Relaxed structures from a DFT study of these cases:
- bulk wurtzite AlN; stress-free
- bulk rutile RuO2; stress-free
- a shorted capacitor of wurtzite AlN (0001) between O-ended RuO2(100) electrodes; 8 cation planes thick, rutile RuO2 strained to fit the film, single domain

They can include metastable forms, forms that only their symmetry keeps from distorting, and reference structures, such as a clean host or a free molecule. Many lattices were held, and may come from another functional. Learned potentials proposed many of the starting structures, and made any amorphous part.

An electrode's bulk crystal (RuO2), relaxed in r2SCAN+rVV10 with the lattice free:
{"group": "P4_2/mnm", "cell": {"a": 4.474, "c": 3.113}, "sites": [["O", "4f", 0.1945, 0.8055, 0.5], ["Ru", "2a", 0, 0, 0]]}

A periodic stack of film and electrode (80 Al, 80 N, 60 O and 30 Ru atoms), relaxed in r2SCAN+rVV10 with its third lattice vector free:
250
Lattice="0 5.3705 0 -15.5034 0 0 -5.9585 -0.4686 32.2482" pbc="T T T"
Al -6.227 5.337 0.028
Al -2.943 0.146 0.081
N -9.271 -0.008 1.832
N -7.724 2.698 1.816
N -13.898 2.792 1.832
N -12.363 0.046 1.877
N -6.131 0.041 1.885
N -15.418 0.147 1.851
N -3.036 0.129 1.932
N -10.833 2.717 1.864
N -4.59 2.749 1.871
N -1.492 2.844 1.86
Al -10.792 0.919 2.424
Al -7.727 0.942 2.376
Al -13.884 1.008 2.435
Al -1.461 1.045 2.428
Al -9.235 3.581 2.4
Al -6.202 3.593 2.402
Al -15.435 3.721 2.405
Al -3.048 3.683 2.45
Al -4.611 0.974 2.479
Al -12.355 3.64 2.455
N -10.798 0.948 4.33
N -7.705 0.934 4.311
N -13.891 0.987 4.343
N -1.486 0.996 4.342
N -12.351 3.648 4.349
N -9.257 3.624 4.324
N -6.151 3.632 4.324
N -15.443 3.68 4.33
N -4.602 0.969 4.363
N -3.05 3.665 4.351
Al -9.248 0.043 4.883
Al -15.445 0.093 4.91
Al -12.351 0.071 4.906
Al -6.157 0.051 4.891
Al -3.036 0.089 4.909
Al -10.8 2.74 4.897
Al -7.701 2.727 4.869
Al -13.907 2.771 4.915
Al -4.601 2.763 4.915
Al -1.489 2.783 4.91
N -15.451 0.08 6.822
N -12.357 0.07 6.811
N -9.25 0.059 6.796
N -6.143 0.062 6.803
N -3.04 0.078 6.818
N -10.805 2.748 6.804
N -7.694 2.743 6.789
N -13.907 2.762 6.82
N -4.591 2.758 6.819
N -1.493 2.768 6.821
Al -13.9 0.972 7.385
Al -10.799 0.957 7.361
Al -7.696 0.956 7.355
Al -4.597 0.965 7.376
Al -1.497 0.978 7.39
Al -12.351 3.649 7.373
Al -9.244 3.636 7.351
Al -6.149 3.643 7.368
Al -15.451 3.661 7.392
Al -3.045 3.66 7.386
N -17.003 0.976 9.303
N -13.9 0.972 9.294
N -10.801 0.958 9.266
N -7.69 0.957 9.263
N -4.591 0.966 9.289
N -9.243 3.636 9.258
N -6.141 3.646 9.277
N -15.451 3.657 9.303
N -12.353 3.65 9.279
N -3.045 3.658 9.296
Al -12.349 0.068 9.843
Al -9.245 0.06 9.808
Al -6.142 0.066 9.838
Al -7.691 2.747 9.826
Al -10.799 2.75 9.821
Al -15.451 0.08 9.859
Al -3.047 0.073 9.87
Al -17.004 2.766 9.871
Al -13.899 2.762 9.862
Al -4.592 2.756 9.854
N -9.246 0.055 11.701
N -6.137 0.064 11.747
N -10.8 2.749 11.724
N -7.684 2.744 11.732
N -15.452 0.087 11.762
N -12.349 0.068 11.752
N -3.047 0.072 11.792
N -17.008 2.774 11.787
N -13.9 2.766 11.779
N -4.588 2.755 11.767
Al -7.706 0.944 12.282
Al -16.997 0.98 12.339
Al -13.896 0.965 12.323
Al -10.78 0.957 12.281
Al -4.604 0.97 12.34
Al -9.243 3.64 12.27
Al -6.141 3.648 12.314
Al -15.453 3.675 12.333
Al -12.332 3.651 12.319
Al -3.06 3.655 12.366
N -7.727 0.932 14.17
N -16.996 0.999 14.242
N -13.89 0.97 14.23
N -10.764 0.952 14.169
N -9.233 3.617 14.157
N -6.15 3.648 14.228
N -15.455 3.697 14.241
N -12.317 3.653 14.247
N -4.616 0.978 14.257
N -3.08 3.661 14.32
Al -7.702 2.712 14.685
Al -13.905 2.771 14.742
Al -9.253 0.008 14.797
Al -12.302 0.106 14.761
Al -6.196 0.081 14.797
Al -3.044 0.121 14.815
Al -10.744 2.717 14.756
Al -16.985 2.784 14.819
Al -15.453 0.119 14.851
Al -4.649 2.746 14.856
O -7.648 2.711 16.492
N -13.874 2.801 16.631
N -9.32 -0.159 16.651
N -18.535 0.132 16.715
N -12.258 0.094 16.667
N -6.247 0.11 16.66
N -10.764 2.698 16.671
N -16.986 2.852 16.723
N -15.446 0.186 16.77
N -4.688 2.747 16.897
Al -12.286 3.662 16.897
Al -18.589 3.7 17.077
Al -13.802 1.017 17.227
Al -4.675 0.84 17.334
Al -15.386 3.733 17.266
Al -6.314 3.716 17.302
Al -10.646 0.958 17.39
Al -17.029 1.083 17.424
Al -9.138 3.413 17.385
Al -7.899 0.584 17.581
O -9.076 1.732 18.444
N -7.637 4.255 18.599
O -4.684 -0.003 18.912
O -13.377 1.08 18.917
O -15.155 3.743 18.99
O -17.424 1.518 19.099
Ru -8.686 3.271 20.037
Ru -6.418 4.91 20.101
Ru -14.12 -0.25 20.21
Ru -19.215 1.304 20.161
Ru -11.713 1.434 20.176
Ru -16.621 3.149 20.193
O -10.675 2.97 20.739
O -5.528 1.166 20.912
O -18.427 2.935 20.952
O -15.859 4.751 21.05
O -8.127 4.821 21.013
O -13.32 1.146 21.22
O -10.685 0.339 21.372
O -13.306 3.852 21.389
O -5.487 3.863 21.431
O -18.419 0.253 21.482
O -15.884 2.084 21.536
O -8.121 2.085 21.452
Ru -11.497 4.093 22.242
Ru -8.949 0.547 22.33
Ru -6.323 2.265 22.298
Ru -19.251 4.062 22.337
Ru -16.67 0.508 22.388
Ru -14.127 2.387 22.441
O -7.129 0.681 23.196
O -4.528 2.437 23.188
O -12.29 2.556 23.195
O -17.478 4.274 23.249
O -9.745 4.279 23.156
O -14.927 0.762 23.29
O -12.334 -0.174 23.672
O -4.52 -0.234 23.736
O -9.747 1.603 23.7
O -7.114 3.356 23.692
O -17.458 1.599 23.785
O -14.936 3.447 23.789
Ru -14.123 -0.329 24.623
Ru -19.238 1.366 24.61
Ru -11.53 1.425 24.557
Ru -8.92 3.195 24.552
Ru -6.321 4.935 24.57
Ru -16.704 3.229 24.664
O -5.538 1.176 25.396
O -13.34 1.294 25.433
O -10.704 3.017 25.417
O -8.137 4.791 25.398
O -18.481 2.987 25.476
O -15.926 4.87 25.522
O -10.751 0.322 25.933
O -8.108 2.114 25.928
O -13.326 3.942 25.952
O -5.485 3.866 25.985
O -18.49 0.329 26.103
O -15.967 2.19 26.115
Ru -8.97 0.515 26.787
Ru -6.272 2.234 26.8
Ru -11.537 4.073 26.78
Ru -14.124 2.358 26.86
Ru -19.197 4.019 26.923
Ru -16.722 0.562 26.992
O -7.111 0.577 27.505
O -12.265 2.456 27.544
O -14.879 0.76 27.666
O -19.946 2.311 27.654
O -9.823 4.362 27.739
O -17.416 4.233 27.779
O -9.683 1.534 28.108
O -12.355 -0.254 28.224
O -6.849 3.287 28.193
O -14.728 3.447 28.344
O -19.955 -0.404 28.424
O -17.464 1.533 28.591
Ru -11.487 1.379 29.036
Ru -6.498 4.898 29.012
Ru -19.417 1.297 29.194
Ru -14.065 -0.026 29.263
Ru -16.475 3.407 29.284
N -8.059 -0.316 29.729
O -5.73 1.1 29.667
N -10.845 2.838 29.712
O -13.352 1.733 29.78
Ru -9.621 4.12 29.759
N -15.695 4.931 29.761
N -10.718 0.211 30.373
N -15.366 3.015 31.486
N -13.698 0.203 31.622
N -19.693 0.606 31.605
Al -13.711 2.104 31.581
N -5.875 3.345 31.633
N -10.561 0.512 31.726
O -18.269 3.2 31.741
N -9.036 3.309 31.741
O -16.781 0.416 31.905
O -12.151 3.117 31.883
O -7.406 0.638 31.99
Al -19.886 2.366 32.148
Al -18.323 -0.403 32.238
Al -21.301 -0.272 32.159
Al -16.785 2.189 32.235
Al -10.559 2.368 32.241
Al -7.404 2.453 32.168
Al -15.247 4.779 32.159
